Relaxed structures: InP/In0.875Al0.125As0.125P0.875 on InP(001)

Each layer is strained to the substrate's lattice, and an alloy is one quasirandom cell.

A superlattice of the two layers (Al3As3In45P45), relaxed in r2SCAN:
96
Lattice="8.3226 0 0 0 8.3226 0 0 0 35.1159" pbc="T T T"
In 0.021 0.027 0.725
In 4.142 0.035 0.726
In 0.01 4.141 0.743
In 4.152 4.137 0.75
P 2.081 0.01 2.222
P 6.243 0.026 2.179
P 6.244 4.141 2.202
P 2.079 4.158 2.228
In 6.243 6.25 3.647
In 2.079 2.082 3.697
In 6.244 2.078 3.689
In 2.08 6.246 3.683
P 4.171 6.245 5.14
P 8.313 6.245 5.142
P 4.164 2.081 5.158
P 8.32 2.081 5.162
In 4.165 4.167 6.621
In 8.32 4.167 6.623
In 4.164 8.32 6.621
In 8.32 8.32 6.624
P 6.241 0 8.095
P 2.082 4.164 8.092
P 6.241 4.163 8.097
P 2.082 8.321 8.09
In 2.082 2.079 9.563
In 6.241 2.08 9.566
In 2.082 6.244 9.563
In 6.241 6.244 9.566
P 0 2.076 11.037
P 4.162 2.076 11.04
P 0.001 6.245 11.031
P 4.161 6.245 11.036
In 0.001 4.164 12.498
In 4.16 4.163 12.502
In 4.165 8.319 12.518
In 8.32 8.318 12.511
P 2.079 4.163 13.969
P 6.244 4.17 13.966
P 2.077 8.317 13.983
P 6.246 8.31 13.997
In 2.073 2.085 15.439
In 6.25 2.094 15.435
In 2.078 6.234 15.453
In 6.245 6.224 15.475
P 4.164 2.093 16.889
P 8.32 2.099 16.911
P 4.148 6.221 16.937
P 0.014 6.213 16.952
In 4.175 0.016 18.351
In 8.308 0.012 18.363
In 4.141 4.134 18.411
In 0.023 4.137 18.45
P 6.238 0.002 19.822
As 2.084 0.107 19.916
P 6.224 4.158 19.87
P 2.104 4.051 19.965
In 6.22 2.06 21.312
In 2.1 6.222 21.334
In 6.219 6.262 21.304
Al 2.101 2.103 21.357
P 4.067 1.983 22.749
P 0.093 2.086 22.658
P 8.313 6.237 22.739
P 4.167 6.344 22.816
Al 4.144 0.008 24.144
In 4.149 4.155 24.147
In 0.017 0.019 24.158
In 0.011 4.142 24.166
P 6.13 0.002 25.5
P 2.193 8.311 25.53
P 2.089 4.171 25.626
P 6.233 4.162 25.596
In 2.143 2.056 27.024
In 6.179 2.062 27.01
In 2.102 6.266 27.068
In 6.218 6.261 27.051
P 4.167 2.083 28.547
As 8.317 2.066 28.498
P 0.002 6.25 28.524
P 4.157 6.236 28.57
In 4.179 0.01 30.015
In 4.145 4.146 30.039
In 0.019 4.182 30.036
In 8.304 8.292 30.037
P 6.244 4.171 31.478
P 6.236 8.315 31.499
As 2.086 0.097 31.587
P 2.081 4.067 31.564
In 6.247 2.088 32.941
Al 2.077 2.134 32.979
In 2.087 6.198 32.987
In 6.234 6.237 32.959
P 0.097 2.095 34.326
P 4.066 2.099 34.32
P 4.168 6.234 34.437
P 8.315 6.237 34.424
